Relaxed structures: I4/mmm La2BiO2(103) on C2/m Pt3Si(110)

4 cells of La2BiO2(103) on 6 of Pt3Si(110), with [3-3-1] along [1-12]; the film is strained by +3.3% and −0.4% in the plane and −1.7% along its normal. The learned potential PET-MAD placed the film on the substrate, for up to three pairs of terminations. DFT then relaxed up to 6 Å on each side of the interface, with the rest of the substrate held and the rest of the film rigid, and the same atoms of each slab alone.

The interface (16 Bi, 32 La, 32 O, 108 Pt and 36 Si atoms), relaxed in r2SCAN+rVV10:
224
Lattice="5.5224 9.6463 0 -13.3861 4.8232 0 0 0 38.4" pbc="T T F"
Pt 0.371 1.302 7.125
Pt -7.632 6.125 7.125
Pt -2.25 6.125 7.125
Pt 3.133 6.125 7.125
Pt -4.871 10.949 7.125
Pt 0.511 10.949 7.125
Pt -2.362 1.971 7.303
Si -6.595 4.053 7.308
Si -1.212 4.053 7.308
Pt -10.366 6.794 7.303
Pt -4.983 6.794 7.303
Pt 0.399 6.794 7.303
Si -9.216 8.876 7.308
Si -3.833 8.876 7.308
Si 1.549 8.876 7.308
Pt -7.605 11.617 7.303
Pt -2.222 11.617 7.303
Si -6.455 13.699 7.308
Pt -9.624 4.097 7.367
Pt -4.242 4.097 7.367
Pt 1.141 4.097 7.367
Pt -6.863 8.921 7.367
Pt -1.48 8.921 7.367
Pt 3.902 8.92 7.367
Si -3.568 2.638 9.253
Si -11.571 7.461 9.253
Si -6.189 7.461 9.253
Si -0.806 7.461 9.253
Si -8.81 12.284 9.253
Si -3.428 12.284 9.253
Pt -5.895 2.689 9.371
Pt -0.513 2.689 9.371
Pt -8.517 7.512 9.371
Pt -3.134 7.512 9.371
Pt 2.248 7.512 9.371
Pt -5.755 12.335 9.371
Pt -13.205 4.761 9.458
Pt -7.822 4.761 9.458
Pt -2.44 4.761 9.458
Pt -10.444 9.584 9.458
Pt -5.061 9.584 9.458
Pt 0.321 9.584 9.458
Pt -10.502 5.377 9.833
Pt -5.12 5.377 9.833
Pt 0.263 5.377 9.833
Pt -7.741 10.2 9.833
Pt -2.358 10.2 9.833
Pt 3.024 10.2 9.833
Pt -7.872 2.872 11.475
Pt -2.49 2.872 11.475
Pt -10.493 7.695 11.475
Pt -5.111 7.695 11.475
Pt 0.271 7.695 11.475
Pt -7.732 12.519 11.475
Pt -5.173 3.457 11.89
Pt 0.21 3.457 11.89
Pt -12.436 5.607 11.941
Pt -7.054 5.607 11.941
Pt -1.671 5.607 11.941
Pt -7.794 8.28 11.89
Pt -2.411 8.28 11.89
Pt 2.971 8.28 11.89
Pt -9.675 10.43 11.941
Pt -4.293 10.43 11.941
Pt 1.09 10.43 11.941
Pt -5.033 13.103 11.89
Si -1.394 0.775 11.954
Si -9.398 5.598 11.954
Si -4.016 5.598 11.954
Si 1.367 5.598 11.954
Si -6.637 10.421 11.954
Si -1.254 10.421 11.954
Pt -8.674 4.199 13.909
Si -6.329 4.208 13.896
Pt -3.291 4.199 13.909
Si -0.947 4.208 13.896
Pt 2.091 4.199 13.909
Si -8.951 9.031 13.896
Pt -5.912 9.022 13.909
Si -3.568 9.031 13.896
Pt -0.53 9.022 13.909
Si 1.814 9.031 13.896
Pt 4.853 9.022 13.909
Si -6.19 13.854 13.896
Pt -2.551 1.526 13.96
Pt -10.555 6.349 13.96
Pt -5.173 6.349 13.96
Pt 0.21 6.349 13.96
Pt -7.794 11.172 13.96
Pt -2.411 11.172 13.96
Pt 0.146 2.098 14.348
Pt -5.249 2.131 14.387
Pt -7.848 6.926 14.383
Pt -2.482 6.945 14.359
Pt 2.933 6.93 14.405
Pt -5.114 11.737 14.354
Pt -10.566 4.416 15.989
Pt 0.166 4.408 16.004
Pt -7.865 9.254 16.05
Pt -2.474 9.277 16.045
Pt -5.203 4.405 16.1
Pt 2.922 9.263 16.113
Pt -13.283 4.986 16.393
Pt -7.845 4.992 16.391
Pt -2.534 5.031 16.365
Pt -5.175 9.816 16.418
Pt 0.258 9.836 16.354
Si -3.925 11.924 16.423
Pt -1.892 2.327 16.463
Si 1.21 2.307 16.518
Pt 2.849 5.004 16.479
Pt -9.833 7.178 16.485
Pt -4.49 7.151 16.517
Si -1.361 7.218 16.484
Pt 1.004 7.151 16.459
Pt -7.146 11.963 16.488
Si -6.813 7.166 16.593
Pt -1.618 11.943 16.615
Si -4.222 2.287 16.656
Si 3.925 7.165 16.67
Si -9.143 5.691 18.265
Pt -0.71 5.719 18.328
Si -1.168 0.891 18.352
Pt -11.463 5.699 18.445
Si -3.742 5.723 18.396
Si 1.617 5.785 18.442
Si -6.309 10.602 18.404
Pt -5.211 12.661 18.388
Pt -0.022 2.997 18.497
Pt -3.339 10.507 18.483
Pt -6.112 5.648 18.579
Pt -8.014 7.804 18.613
Pt -2.626 7.812 18.559
Pt -8.662 10.503 18.604
Pt 2.003 10.469 18.636
Pt -5.4 2.906 18.73
Pt 0.007 8.476 18.712
Pt -8.092 3.623 18.831
Pt -2.641 3.741 18.836
Pt 2.802 7.813 18.761
Pt -10.723 8.544 18.864
Pt -5.295 8.515 18.975
Pt -7.864 13.406 18.955
Si -1.071 10.501 19.19
O -8.733 4.196 20.916
O -10.781 7.889 20.914
O -1.169 10.428 20.893
Bi -3.502 2.472 21.04
Bi -7.142 9.375 21.019
Bi -5.465 6.422 21.15
La 0.572 1.897 21.283
La -1.305 5.634 21.296
O 0.747 6.625 21.28
Bi 4.231 8.193 21.341
La -5.289 12.783 21.341
La -9.077 6.426 21.432
La -3.266 9.232 21.387
La 0.575 8.808 21.576
La -7.039 2.966 21.738
La 2.412 5.233 21.666
O 0.296 4.072 22.189
O -11.081 5.329 22.179
O -1.574 7.848 22.239
O -3.534 11.419 22.268
O 0.04 1.643 23.688
O -1.91 5.308 23.682
O -3.849 8.942 23.728
O -5.832 12.523 23.707
La -0.124 3.905 24.431
La -3.884 4.256 24.379
La -11.538 5.131 24.446
La -5.847 7.871 24.389
La 3.575 10.245 24.37
La -7.831 11.479 24.385
La -2.034 7.558 24.474
Bi -9.679 8.217 24.526
La -4.021 11.177 24.515
Bi -7.838 4.796 24.556
Bi -0.317 10.707 24.603
Bi 1.678 6.945 24.69
O -2.161 2.843 25.137
O -4.096 6.475 25.159
O -6.066 10.09 25.162
O -8.045 13.698 25.16
O -4.311 4.049 26.717
O -6.277 7.667 26.717
O 3.178 10.078 26.717
O -8.242 11.284 26.717
La -6.288 3.018 27.382
La -8.254 6.635 27.382
La 1.2 9.047 27.382
La -10.22 10.252 27.382
La -2.498 2.68 27.487
La -4.464 6.297 27.487
La -6.43 9.914 27.487
La -8.396 13.532 27.487
Bi 1.159 2.208 27.756
Bi -0.807 5.825 27.756
Bi -2.773 9.442 27.756
Bi -4.739 13.06 27.756
O -6.505 5.242 28.212
O 2.949 7.654 28.212
O -8.471 8.859 28.212
O 0.983 11.271 28.212
O -6.516 2.925 29.824
O 2.938 5.336 29.824
O -8.482 6.542 29.824
O 0.972 8.953 29.824
Bi -0.768 1.201 30.281
Bi -2.734 4.818 30.281
Bi -4.7 8.436 30.281
Bi -6.666 12.053 30.281
La -6.726 5.15 30.472
La 2.728 7.562 30.472
La -8.692 8.768 30.472
La 0.763 11.179 30.472
La 0.984 4.291 30.661
La -10.436 5.497 30.661
La -0.982 7.909 30.661
La -2.947 11.526 30.661
O -8.642 4.136 31.297
O 0.813 6.548 31.297
O -10.608 7.754 31.297
O -1.153 10.165 31.297

The strained slab of I4/mmm La2BiO2(103) alone (16 Bi, 32 La and 32 O atoms), relaxed in r2SCAN+rVV10:
80
Lattice="5.5224 9.6463 0 -13.3861 4.8232 0 0 0 24" pbc="T T F"
O 0.571 6.623 6.727
O -8.87 4.219 6.754
O -10.796 7.891 6.768
O -1.344 10.31 6.775
Bi -2.951 1.999 7.247
Bi -6.88 9.237 7.245
Bi -5.32 6.224 7.264
Bi 4.132 8.64 7.256
La 0.598 1.972 7.426
La 2.318 5.275 7.437
La -1.394 5.575 7.382
La 0.384 8.882 7.429
La -3.336 9.213 7.427
La -5.311 12.816 7.397
La -7.126 2.872 7.471
La -9.062 6.477 7.461
O 0.353 4.205 8.14
O -11.058 5.373 8.145
O -1.61 7.778 8.13
O -3.569 11.441 8.159
O -1.851 5.338 9.645
O 0.179 1.757 9.717
O -3.751 8.992 9.719
O -5.771 12.58 9.657
La -3.885 4.26 10.323
La -5.824 7.89 10.32
La 3.632 10.301 10.319
La -7.803 11.502 10.324
La -0.081 3.967 10.482
Bi -7.819 4.657 10.549
La -11.476 5.166 10.486
Bi 1.65 7.08 10.516
La -2.033 7.565 10.475
Bi -9.817 8.338 10.527
Bi -0.276 10.627 10.534
La -3.999 11.205 10.497
O -2.093 2.918 11.154
O -4.037 6.492 11.152
O -6.02 10.152 11.155
O -7.96 13.733 11.154
O -4.301 4.07 12.67
O -6.266 7.687 12.67
O 3.188 10.099 12.67
O -8.232 11.304 12.67
La -6.278 3.038 13.336
La -8.244 6.655 13.336
La 1.21 9.067 13.336
La -10.21 10.273 13.336
La -2.488 2.7 13.44
La -4.454 6.317 13.44
La -6.42 9.935 13.44
La -8.385 13.552 13.44
Bi 1.169 2.228 13.709
Bi -0.797 5.846 13.709
Bi -2.763 9.463 13.709
Bi -4.728 13.08 13.709
O -4.529 1.645 14.165
O -6.495 5.263 14.165
O 2.959 7.674 14.165
O -8.461 8.88 14.165
O -6.506 2.945 15.778
O 2.948 5.356 15.778
O -8.472 6.562 15.778
O 0.982 8.974 15.778
Bi -0.758 1.221 16.234
Bi -2.724 4.839 16.234
Bi -4.69 8.456 16.234
Bi -6.656 12.073 16.234
La -6.716 5.171 16.425
La 2.739 7.582 16.425
La -8.682 8.788 16.425
La 0.773 11.2 16.425
La 0.994 4.312 16.614
La -10.426 5.518 16.614
La -0.971 7.929 16.614
La -2.937 11.546 16.614
O -8.632 4.157 17.25
O 0.823 6.569 17.25
O -10.598 7.774 17.25
O -1.143 10.186 17.25

The interface (16 Bi, 32 La, 32 O, 108 Pt and 36 Si atoms), relaxed in r2SCAN+rVV10:
224
Lattice="5.5224 9.6463 0 -13.3861 4.8232 0 0 0 38.4" pbc="T T F"
Pt -6.08 2.626 7.161
Si -3.784 2.647 7.161
Pt -0.698 2.626 7.161
Pt -8.701 7.449 7.161
Pt -3.319 7.449 7.161
Pt 2.064 7.449 7.161
Si -11.788 7.47 7.161
Si -6.406 7.47 7.161
Si -1.023 7.47 7.161
Si -9.027 12.293 7.161
Pt -5.94 12.272 7.161
Si -3.644 12.293 7.161
Pt -8.084 4.749 7.315
Pt -2.701 4.749 7.315
Pt 2.681 4.749 7.315
Pt -5.323 9.572 7.315
Pt 0.06 9.572 7.315
Pt 5.442 9.572 7.315
Pt -10.765 5.346 7.396
Pt -5.382 5.346 7.396
Pt 0 5.346 7.396
Pt -8.004 10.17 7.396
Pt -2.621 10.17 7.396
Pt 2.761 10.17 7.396
Pt -2.504 2.802 9.276
Pt -10.508 7.625 9.276
Pt -5.125 7.625 9.276
Pt 0.257 7.625 9.276
Pt -7.747 12.448 9.276
Pt -2.364 12.448 9.276
Si -1.385 0.715 9.383
Si -9.389 5.538 9.383
Si -4.007 5.538 9.383
Si 1.376 5.538 9.383
Si -6.628 10.361 9.383
Si -1.246 10.361 9.383
Pt -5.211 3.501 9.642
Pt 0.172 3.501 9.642
Pt -7.832 8.324 9.642
Pt -2.45 8.324 9.642
Pt 2.933 8.324 9.642
Pt -5.071 13.147 9.642
Pt -12.464 5.645 9.742
Pt -7.082 5.645 9.742
Pt -1.699 5.645 9.742
Pt -9.703 10.468 9.742
Pt -4.321 10.468 9.742
Pt 1.062 10.468 9.742
Pt -8.674 4.199 11.633
Si -6.329 4.208 11.62
Pt -3.291 4.199 11.633
Si -0.947 4.208 11.62
Pt 2.091 4.199 11.633
Si -8.951 9.031 11.62
Pt -5.912 9.022 11.633
Si -3.568 9.031 11.62
Pt -0.53 9.022 11.633
Si 1.814 9.031 11.62
Pt 4.853 9.022 11.633
Si -6.19 13.854 11.62
Pt -2.551 1.526 11.684
Pt -10.555 6.349 11.684
Pt -5.173 6.349 11.684
Pt 0.21 6.349 11.684
Pt -7.794 11.172 11.684
Pt -2.411 11.172 11.684
Pt -5.242 2.098 12.094
Pt 0.14 2.098 12.094
Pt -7.864 6.921 12.094
Pt -2.481 6.921 12.094
Pt 2.901 6.921 12.094
Pt -5.103 11.744 12.094
Pt -10.625 4.439 13.77
Pt -5.242 4.439 13.77
Pt 0.14 4.439 13.77
Pt -7.864 9.262 13.77
Pt -2.481 9.262 13.77
Pt 2.901 9.262 13.77
Pt 0.087 0.221 14.116
Pt -7.95 5.011 14.145
Si -1.328 7.18 14.137
Si 4.075 7.155 14.144
Pt -5.118 9.863 14.057
Pt -1.853 2.332 14.222
Si 1.28 2.361 14.155
Pt -2.556 5.036 14.179
Pt 2.827 5.042 14.172
Pt -9.775 7.165 14.228
Si -6.74 7.18 14.159
Pt -4.403 7.158 14.228
Pt 0.988 7.163 14.199
Pt 0.223 9.86 14.194
Si -3.949 11.986 14.152
Si -4.191 2.325 14.261
Pt -6.982 11.893 14.285
Pt -1.61 11.948 14.305
Pt -11.393 5.771 16.122
Pt -6.117 5.778 16.073
Pt -0.612 5.81 16.097
Si -1.07 0.977 16.156
Pt 0.055 3.095 16.244
Si -3.75 5.785 16.217
Pt -2.555 7.917 16.239
Pt 2.808 7.859 16.177
Pt -8.75 10.59 16.204
Pt -3.315 10.599 16.163
Si -9.051 5.798 16.271
Pt -7.969 7.921 16.312
Pt 2.116 10.579 16.312
Pt -5.11 12.726 16.276
Pt -5.308 3.066 16.373
Si 1.694 5.802 16.382
Pt -5.389 8.693 16.419
Pt -10.685 8.504 16.548
Si -0.989 10.658 16.481
Pt -7.886 13.323 16.453
Pt -2.665 3.642 16.582
Pt -7.991 3.714 16.604
Pt 0.086 8.549 16.571
Si -6.446 10.78 16.638
Pt -2.317 5.965 18.247
Si -3.864 8.819 18.228
Pt 0.225 1.185 18.319
Si -6.393 13.68 18.272
Pt -4.961 6.691 18.375
Si -9.19 8.707 18.43
Si -1.254 3.866 18.454
Pt -7.684 5.985 18.491
Pt 3.074 5.972 18.55
Si 1.492 8.689 18.473
Pt -10.413 6.657 18.617
Pt 3.774 8.803 18.558
Pt -4.965 10.897 18.631
Pt -7.645 11.571 18.647
Si -6.725 3.837 18.663
Pt 0.37 6.616 18.681
Pt 0.397 10.77 18.661
Pt -2.304 11.372 18.683
Pt -2.454 1.84 18.781
Pt 0.995 3.851 18.834
Pt -4.433 3.973 18.799
Pt -6.885 8.675 18.792
Pt -9.714 3.892 18.937
Pt -1.662 8.574 18.877
O -4.078 4.682 20.842
O -2.187 1.196 20.866
O -6.257 8.388 20.9
O -8.058 11.891 20.87
Bi 1.675 5.501 21.018
Bi -9.38 6.055 21.058
Bi -0.515 9.592 21.131
La -2.073 5.891 21.234
La -0.112 2.181 21.277
Bi -7.745 2.876 21.328
La -5.843 6.125 21.259
La -4.171 9.446 21.345
La 3.614 8.555 21.42
La -6.054 12.934 21.404
La -3.873 2.563 21.591
La -7.934 9.736 21.587
O -1.782 3.681 22.135
O -3.815 7.234 22.103
O -7.782 14.429 22.171
O -5.895 10.769 22.311
O 0.408 2.467 23.648
O -1.529 6.134 23.614
O -3.594 9.667 23.714
O -5.58 13.262 23.756
La -9.078 4.684 24.345
La 0.458 7.173 24.333
La -11 8.334 24.348
La -1.375 3.872 24.387
La -12.875 5.029 24.445
La -3.362 7.437 24.394
La -1.593 10.751 24.351
Bi -5.292 4.494 24.481
Bi -7.023 7.691 24.457
Bi 2.291 10.459 24.547
La -5.392 11.019 24.535
Bi -9.083 11.46 24.51
O 0.651 4.927 25.099
O -10.818 6.111 25.122
O -1.32 8.526 25.113
O -3.343 12.121 25.159
O -8.615 4.923 26.676
O 0.839 7.335 26.676
O -10.581 8.541 26.676
O -1.127 10.952 26.676
La -4.672 2.337 27.341
La -6.638 5.955 27.341
La 2.817 8.366 27.341
La -8.603 9.572 27.341
La 0.992 5.087 27.446
La -10.428 6.293 27.446
La -0.974 8.704 27.446
La -2.94 12.322 27.446
Bi -0.699 1.942 27.715
Bi -2.665 5.559 27.715
Bi -4.631 9.176 27.715
Bi -6.597 12.794 27.715
O -6.421 3.73 28.17
O 3.034 6.142 28.17
O -8.387 7.348 28.17
O 1.068 9.759 28.17
O -4.444 2.43 29.783
O -6.41 6.048 29.783
O 3.045 8.46 29.783
O -8.375 9.665 29.783
Bi 1.228 2.948 30.239
Bi -10.192 4.154 30.239
Bi -0.738 6.566 30.239
Bi -2.703 10.183 30.239
La -6.2 3.822 30.431
La 3.254 6.234 30.431
La -8.166 7.439 30.431
La 1.288 9.851 30.431
La -2.49 3.475 30.619
La -4.456 7.093 30.619
La 4.998 9.504 30.619
La -6.422 10.71 30.619
O -2.318 1.218 31.256
O -4.284 4.836 31.256
O -6.25 8.453 31.256
O -8.216 12.071 31.256
